Relaxed surfaces of YMoN2 (P-1)

Miller indices refer to the conventional cell with roughly a = 5.6 Å, b = 6.4 Å, c = 5.6 Å, alpha = 90.0°, beta = 98.8°, gamma = 106.6°. A slab's termination, or an adsorbate's site, needn't be the most stable one. Unless it was free, the lattice is the bulk crystal's, which may come from another functional.

A (102) slab (20 Mo, 40 N and 20 Y atoms), relaxed in r2SCAN:
80
Lattice="6.3992 0 0 -3.1625 12.9526 0 0 0 24.816" pbc="T T F"
Y 4.788 1.429 7.729
Y 1.6 1.497 7.702
N -0.022 6.311 7.734
Y -1.606 8.009 7.704
N 0.006 12.78 7.67
N 3.219 6.175 7.817
Y 1.633 7.936 7.762
N 0.018 9.712 7.809
N 3.252 12.664 7.763
N -0.012 3.236 7.861
N 3.18 3.268 7.859
N 3.207 9.737 7.859
Mo 1.394 4.783 8.13
Mo 4.971 4.803 8.131
Mo -1.407 11.28 8.095
Mo 1.481 11.282 8.112
Mo -3.072 12.661 9.923
Mo -0.099 12.672 9.901
N 4.736 1.196 10.044
Mo -0.111 6.214 9.952
Mo 3.405 6.231 9.958
N 1.65 1.286 10.084
Y 3.21 2.996 10.13
N 4.87 4.626 10.147
N 1.566 4.728 10.055
N 1.64 7.669 10.076
N -1.593 7.792 10.069
N -1.539 11.107 10.101
N 1.583 11.224 10.096
Y 0.038 9.385 10.236
Y 3.197 9.489 10.18
Y -0.022 2.795 10.311
N -0.047 6.488 12.208
N 0.006 12.851 12.21
N 0.005 0.081 12.28
Y 1.582 4.799 12.347
N 3.223 6.375 12.282
Mo -1.863 7.947 12.319
Mo 1.843 7.991 12.36
Y -1.579 11.217 12.408
Y 1.62 11.217 12.408
Mo 1.866 1.535 12.497
Mo 4.56 1.49 12.456
N 3.18 3.106 12.534
Y 4.821 4.682 12.469
N -0.001 9.4 12.536
N 0.051 2.994 12.608
N 3.235 9.583 12.606
Y 0.026 6.686 14.505
Y 6.365 0.096 14.58
Y 0.043 12.945 14.636
N 1.596 1.689 14.747
N 4.763 1.812 14.74
N 1.533 4.856 14.669
Y 3.193 6.485 14.686
N -1.646 8.195 14.732
N 1.657 11.21 14.72
N -1.62 11.327 14.715
N 4.837 4.753 14.761
N 1.667 8.285 14.772
Mo 0.115 3.268 14.864
Mo 2.997 3.251 14.858
Mo -0.087 9.773 14.893
Mo 3.339 9.762 14.915
Mo 1.432 4.678 16.685
Mo 5.009 4.698 16.686
Mo -1.752 11.154 16.721
Mo 1.759 11.152 16.704
N 3.184 3.306 16.999
N 0.016 6.245 16.955
N 3.223 6.213 16.957
N 0.034 12.697 16.957
N 3.222 12.722 17.007
Y 1.609 1.473 17.112
Y 4.77 1.545 17.054
N 0.026 3.17 17.082
Y -1.597 7.984 17.114
Y 1.615 8.052 17.087
N 3.234 9.654 17.146
N -0.011 9.77 17.053
